Relaxed surfaces of PtGe (Pnma)

Miller indices refer to the conventional cell with roughly a = 5.7 Å, b = 3.7 Å, c = 6.1 Å. A slab's termination, or an adsorbate's site, needn't be the most stable one. Unless it was free, the lattice is the bulk crystal's, which may come from another functional.

A (210) slab with H added as an adsorbate (16 Ge, 1 H and 16 Pt atoms), relaxed in r2SCAN with the first 16 atoms held:
33
Lattice="6.1248 0 0 0 9.4073 0 0 0 22.7745" pbc="T T F"
Ge 0.839 0.209 5.962
Ge 2.223 4.912 5.962
Pt 1.904 2.448 6.418
Pt 1.158 7.152 6.418
Ge 3.877 1.4 7.365
Pt 4.093 3.971 7.358
Ge 5.311 6.103 7.365
Pt 5.094 8.674 7.358
Ge 0.364 3.399 7.996
Ge 2.698 8.103 7.996
Pt 1.278 0.694 8.547
Pt 1.784 5.398 8.547
Pt 4.957 2.22 9.572
Pt 4.231 6.923 9.572
Ge 3.527 4.293 9.873
Ge 5.661 8.997 9.873
Ge 2.601 1.562 10.419
Ge 0.459 6.271 10.401
Pt 1.167 3.653 10.713
Pt 1.876 8.353 10.688
Pt 4.825 5.2 11.747
Pt 4.339 0.411 11.754
Ge 3.452 7.215 12.232
Ge 5.743 2.47 12.253
Pt 2.015 1.881 12.939
Ge 2.251 4.489 12.891
Pt 1.06 6.651 12.903
Ge 0.715 9.194 12.867
Pt 4.207 3.433 13.844
Pt 4.876 8.042 14.002
Ge 3.922 0.993 14.299
Ge 5.45 5.572 14.328
H 3.812 7.477 15.045

A (210) slab with O added as an adsorbate (16 Ge, 1 O and 16 Pt atoms), relaxed in r2SCAN with the first 16 atoms held:
33
Lattice="6.1248 0 0 0 9.4073 0 0 0 22.7745" pbc="T T F"
Ge 0.839 0.209 5.962
Ge 2.223 4.912 5.962
Pt 1.904 2.448 6.418
Pt 1.158 7.152 6.418
Ge 3.877 1.4 7.365
Pt 4.093 3.971 7.358
Ge 5.311 6.103 7.365
Pt 5.094 8.674 7.358
Ge 0.364 3.399 7.996
Ge 2.698 8.103 7.996
Pt 1.278 0.694 8.547
Pt 1.784 5.398 8.547
Pt 4.957 2.22 9.572
Pt 4.231 6.923 9.572
Ge 3.527 4.293 9.873
Ge 5.661 8.997 9.873
Ge 2.624 1.55 10.39
Ge 0.462 6.264 10.417
Pt 1.193 3.62 10.672
Pt 1.905 8.371 10.705
Pt 4.379 0.513 11.794
Pt 4.816 5.146 11.761
Ge 5.73 2.561 12.239
Ge 3.427 7.179 12.225
Ge 2.323 4.502 12.821
Ge 0.697 9.203 12.801
Pt 1.996 1.903 12.893
Pt 1.056 6.608 12.923
Pt 4.249 3.487 13.92
Pt 4.945 8.053 13.856
Ge 3.548 0.626 14.396
Ge 5.382 5.657 14.361
O 4.243 1.979 15.291

A (210) slab with O added as an adsorbate (16 Ge, 1 O and 16 Pt atoms), relaxed in r2SCAN with the first 16 atoms held:
33
Lattice="6.1248 0 0 0 9.4073 0 0 0 22.7745" pbc="T T F"
Ge 0.839 0.209 5.962
Ge 2.223 4.912 5.962
Pt 1.904 2.448 6.418
Pt 1.158 7.152 6.418
Ge 3.877 1.4 7.365
Pt 4.093 3.971 7.358
Ge 5.311 6.103 7.365
Pt 5.094 8.674 7.358
Ge 0.364 3.399 7.996
Ge 2.698 8.103 7.996
Pt 1.278 0.694 8.547
Pt 1.784 5.398 8.547
Pt 4.957 2.22 9.572
Pt 4.231 6.923 9.572
Ge 3.527 4.293 9.873
Ge 5.661 8.997 9.873
Ge 2.578 1.613 10.413
Ge 0.482 6.272 10.376
Pt 1.167 3.672 10.685
Pt 1.89 8.385 10.677
Pt 4.927 5.103 11.694
Pt 4.325 0.486 11.751
Ge 3.417 7.047 12.177
Ge 5.723 2.533 12.257
Pt 1.089 6.552 12.786
Pt 1.926 1.853 12.879
Ge 0.732 9.117 12.871
Pt 4.02 3.423 13.744
Pt 4.914 8.002 13.814
Ge 1.835 4.469 13.909
Ge 3.768 0.815 14.257
Ge 5.328 5.512 14.369
O 0.572 4.561 15.179

A (210) slab (16 Ge and 16 Pt atoms), relaxed in r2SCAN with the first 16 atoms held:
32
Lattice="6.1248 0 0 0 9.4073 0 0 0 22.7745" pbc="T T F"
Ge 0.839 0.209 5.962
Ge 2.223 4.912 5.962
Pt 1.904 2.448 6.418
Pt 1.158 7.152 6.418
Ge 3.877 1.4 7.365
Pt 4.093 3.971 7.358
Ge 5.311 6.103 7.365
Pt 5.094 8.674 7.358
Ge 0.364 3.399 7.996
Ge 2.698 8.103 7.996
Pt 1.278 0.694 8.547
Pt 1.784 5.398 8.547
Pt 4.957 2.22 9.572
Pt 4.231 6.923 9.572
Ge 3.527 4.293 9.873
Ge 5.661 8.997 9.873
Ge 2.598 1.572 10.402
Ge 0.465 6.275 10.402
Pt 1.17 3.645 10.704
Pt 1.892 8.351 10.708
Pt 4.337 0.461 11.73
Pt 4.852 5.163 11.729
Ge 5.753 2.47 12.276
Ge 3.435 7.171 12.274
Pt 2.026 1.895 12.918
Ge 2.252 4.468 12.906
Pt 1.035 6.601 12.918
Ge 0.809 9.171 12.909
Pt 4.217 3.415 13.865
Pt 4.967 8.118 13.865
Ge 3.898 0.951 14.312
Ge 5.289 5.653 14.312
